Relaxed structures: La2Ir2Pt2P3

In La2Ir2Pt2P3, one P atom in 12 (5-fold site) was replaced by As or Se. All runs used one cell of 36 atoms, in which the atoms and the lattice relaxed.

La2Ir2Pt2P3 (started in I-4m2), relaxed in HSE06:
{"group": "C2", "cell": {"a": 5.78, "b": 5.78, "c": 10.141, "beta": 106.55}, "sites": [["Ir", "4c", 0.2489, 0.25, 0.9977], ["La", "4c", 0.127, 0, 0.2541], ["P", "2b", 0, 0.7501, 0.5], ["P", "4c", 0.0709, 0.5, 0.1418], ["Pt", "4c", 0.1929, 0.5, 0.386]]}

As substituting for P (5-fold site) in La2Ir2Pt2P3 (I-4m2), 1 in 12, relaxed in r2SCAN:
36
Lattice="-0.0004 8.2335 0 8.238 -0.0004 0.0001 2.0594 -2.0585 -9.7839" pbc="T T T"
Ir 8.236 2.089 -9.757
Ir 2.066 4.118 -9.758
Ir 6.171 4.117 -9.763
Ir 8.239 6.144 -9.756
Ir 2.082 -0.002 -9.716
Ir 6.155 0 -9.721
P 4.119 -0.003 -8.39
P 8.237 -0.003 -8.405
P 4.119 4.119 -8.402
P 8.238 4.119 -8.39
La 2.061 2.06 -7.289
La 6.176 2.061 -7.301
La 2.061 6.172 -7.277
La 6.176 6.172 -7.281
Pt 4.116 -0.003 -6.016
Pt 8.241 -0.004 -6.028
Pt 4.115 4.12 -6.02
Pt 8.24 4.119 -6.012
P 4.08 2.059 -4.906
P 8.276 2.054 -4.91
P 4.122 6.175 -4.886
P 8.234 6.178 -4.89
Pt 6.179 2.058 -3.934
Pt 2.058 6.175 -3.763
Pt 6.179 6.175 -3.756
Pt 2.058 2.058 -3.732
La 4.109 -0.013 -2.501
La 8.248 -0.013 -2.501
La 4.109 4.129 -2.501
La 8.248 4.129 -2.5
As 6.179 2.058 -1.46
P 2.059 2.059 -1.363
P 2.059 6.175 -1.374
P 6.178 6.175 -1.371
Ir 2.058 -0.003 -0.021
Ir 2.06 4.12 -0.023

As substituting for P (5-fold site) in La2Ir2Pt2P3 (I-4m2), 1 in 12, relaxed in PBEsol (doubtful: it relaxed to a cell whose proportions differ from the given one's by over 8%):
36
Lattice="0 8.1666 0.0003 8.1733 0 0.0001 2.0432 -2.0419 -9.6975" pbc="T T T"
Ir 8.173 2.07 -9.67
Ir 2.049 4.084 -9.675
Ir 6.124 4.084 -9.681
Ir 8.174 6.097 -9.669
Ir 2.064 -0.001 -9.638
Ir 6.109 -0.001 -9.644
P 4.087 -0.003 -8.301
P 8.173 -0.003 -8.318
P 4.087 4.085 -8.313
P 8.173 4.085 -8.3
La 2.046 2.044 -7.236
La 6.127 2.044 -7.249
La 2.046 6.122 -7.224
La 6.127 6.122 -7.23
Pt 8.174 -0.004 -5.958
Pt 4.086 -0.004 -5.944
Pt 4.086 4.086 -5.95
Pt 8.173 4.086 -5.94
P 4.046 2.043 -4.864
P 8.214 2.036 -4.869
P 4.09 6.124 -4.842
P 8.169 6.128 -4.846
Pt 6.131 2.043 -3.915
Pt 2.042 2.042 -3.717
Pt 2.042 6.125 -3.747
Pt 6.131 6.125 -3.739
La 4.076 -0.012 -2.466
La 8.184 -0.013 -2.465
La 4.076 4.096 -2.465
La 8.184 4.097 -2.464
As 6.131 2.042 -1.462
P 2.043 2.042 -1.364
P 2.043 6.125 -1.376
P 6.13 6.125 -1.373
Ir 2.043 -0.003 -0.014
Ir 2.044 4.086 -0.016

As substituting for P (5-fold site) in La2Ir2Pt2P3 (I-4m2), 1 in 12, relaxed in HSE06:
36
Lattice="-0.0002 8.1879 0.0001 8.1949 -0.0002 -0.0002 2.049 -2.0472 -9.7418" pbc="T T T"
Ir 2.07 -0.001 -9.68
Ir 6.125 -0.001 -9.686
Ir 8.195 2.077 -9.722
Ir 2.056 4.095 -9.714
Ir 6.139 4.095 -9.72
Ir 8.195 6.111 -9.721
P 8.194 -0.003 -8.364
P 4.098 4.096 -8.36
P 4.098 -0.003 -8.348
P 8.195 4.096 -8.349
La 2.052 2.049 -7.266
La 6.144 2.049 -7.279
La 2.051 6.138 -7.254
La 6.144 6.138 -7.26
Pt 4.098 -0.002 -5.978
Pt 8.196 -0.003 -5.99
Pt 4.097 4.096 -5.982
Pt 8.196 4.095 -5.974
P 4.062 2.048 -4.884
P 8.23 2.042 -4.888
P 4.101 6.14 -4.865
P 8.191 6.144 -4.87
Pt 6.147 2.047 -3.915
Pt 2.048 6.141 -3.759
Pt 6.147 6.141 -3.753
Pt 2.047 2.047 -3.733
La 4.086 -0.014 -2.481
La 8.206 -0.014 -2.482
La 4.086 4.108 -2.482
La 8.206 4.108 -2.48
As 6.147 2.047 -1.452
P 2.048 2.047 -1.364
P 2.048 6.141 -1.372
P 6.146 6.141 -1.37
Ir 2.048 -0.002 -0.019
Ir 2.049 4.096 -0.021

Se substituting for P (5-fold site) in La2Ir2Pt2P3 (I-4m2), 1 in 12, relaxed in r2SCAN:
36
Lattice="-0.0006 8.2451 0.0009 8.2335 -0.0006 0.0011 2.0572 -2.0625 -9.8013" pbc="T T T"
Ir 2.059 4.125 -9.769
Ir 6.171 4.123 -9.779
Ir 2.072 -0.005 -9.692
Ir 6.158 -0.002 -9.702
Ir 8.23 2.109 -9.694
Ir 8.235 6.134 -9.693
P 4.115 -0.01 -8.419
P 8.229 -0.006 -8.419
P 4.116 4.128 -8.424
P 8.232 4.127 -8.394
La 2.068 2.061 -7.299
La 6.161 2.062 -7.324
La 2.067 6.182 -7.275
La 6.163 6.182 -7.282
Pt 4.108 -0.009 -6.035
Pt 8.238 -0.011 -6.05
Pt 4.107 4.13 -6.033
Pt 8.238 4.129 -6.02
P 4.037 2.06 -4.933
P 8.313 2.053 -4.943
P 4.115 6.184 -4.886
P 8.234 6.188 -4.893
Pt 6.176 2.061 -4.097
Pt 6.176 6.186 -3.771
Pt 2.055 2.062 -3.698
Pt 2.056 6.182 -3.749
La 4.116 -0.014 -2.496
La 8.235 -0.016 -2.494
La 4.119 4.136 -2.493
La 8.232 4.137 -2.492
Se 6.18 2.058 -1.587
P 2.057 6.183 -1.371
P 6.175 6.183 -1.371
P 2.059 2.063 -1.348
Ir 2.056 0.002 -0.033
Ir 2.059 4.121 -0.033

Se substituting for P (5-fold site) in La2Ir2Pt2P3 (I-4m2), 1 in 12, relaxed in PBEsol (doubtful: it relaxed to a cell whose proportions differ from the given one's by over 8%):
36
Lattice="-0.0006 8.176 0.0004 8.1683 -0.0006 0.0008 2.0413 -2.0447 -9.711" pbc="T T T"
Ir 2.044 4.09 -9.685
Ir 6.122 4.088 -9.696
Ir 2.056 -0.003 -9.621
Ir 6.109 -0.001 -9.632
Ir 8.165 2.083 -9.631
Ir 8.169 6.091 -9.631
P 4.084 -0.007 -8.322
P 8.165 -0.005 -8.327
P 4.083 4.093 -8.33
P 8.167 4.092 -8.308
La 6.114 2.047 -7.264
La 2.051 2.046 -7.242
La 2.05 6.129 -7.222
La 6.115 6.128 -7.231
Pt 4.083 -0.008 -5.96
Pt 8.166 -0.009 -5.975
Pt 4.081 4.094 -5.959
Pt 8.166 4.094 -5.949
P 4.011 2.043 -4.885
P 8.242 2.037 -4.894
P 4.084 6.132 -4.843
P 8.166 6.136 -4.85
Pt 6.128 2.043 -4.032
Pt 2.04 2.045 -3.689
Pt 2.039 6.13 -3.74
Pt 6.127 6.133 -3.746
La 4.082 -0.014 -2.463
La 8.171 -0.015 -2.46
La 4.084 4.101 -2.461
La 8.169 4.102 -2.459
Se 6.129 2.042 -1.549
P 2.042 2.045 -1.352
P 2.041 6.131 -1.377
P 6.126 6.131 -1.373
Ir 2.041 0.001 -0.02
Ir 2.043 4.087 -0.021

Se substituting for P (5-fold site) in La2Ir2Pt2P3 (I-4m2), 1 in 12, relaxed in HSE06:
36
Lattice="-0.0008 8.2065 0.0001 8.186 -0.0008 0.0005 2.0461 -2.052 -9.7524" pbc="T T T"
Ir 2.055 -0.002 -9.661
Ir 6.129 -0.002 -9.673
Ir 8.185 2.099 -9.662
Ir 2.046 4.104 -9.719
Ir 6.138 4.105 -9.729
Ir 8.187 6.108 -9.663
P 4.092 -0.006 -8.374
P 8.182 -0.004 -8.371
P 4.094 4.108 -8.38
P 8.186 4.108 -8.353
La 2.059 2.053 -7.262
La 6.124 2.054 -7.288
La 6.126 6.153 -7.254
La 2.058 6.154 -7.245
Pt 4.092 -0.006 -5.992
Pt 8.185 -0.007 -6.01
Pt 4.09 4.109 -5.992
Pt 8.186 4.109 -5.984
P 8.254 2.046 -4.914
P 4.022 2.051 -4.904
P 4.092 6.156 -4.866
P 8.187 6.159 -4.875
Pt 6.14 2.045 -4.038
Pt 6.142 6.156 -3.767
Pt 2.042 2.053 -3.698
Pt 2.045 6.152 -3.748
La 4.089 -0.017 -2.48
La 8.19 -0.019 -2.477
La 4.092 4.118 -2.477
La 8.186 4.119 -2.476
Se 6.143 2.048 -1.548
P 2.047 2.052 -1.353
P 2.045 6.153 -1.374
P 6.139 6.154 -1.376
Ir 2.046 0.002 -0.028
Ir 2.046 4.101 -0.028
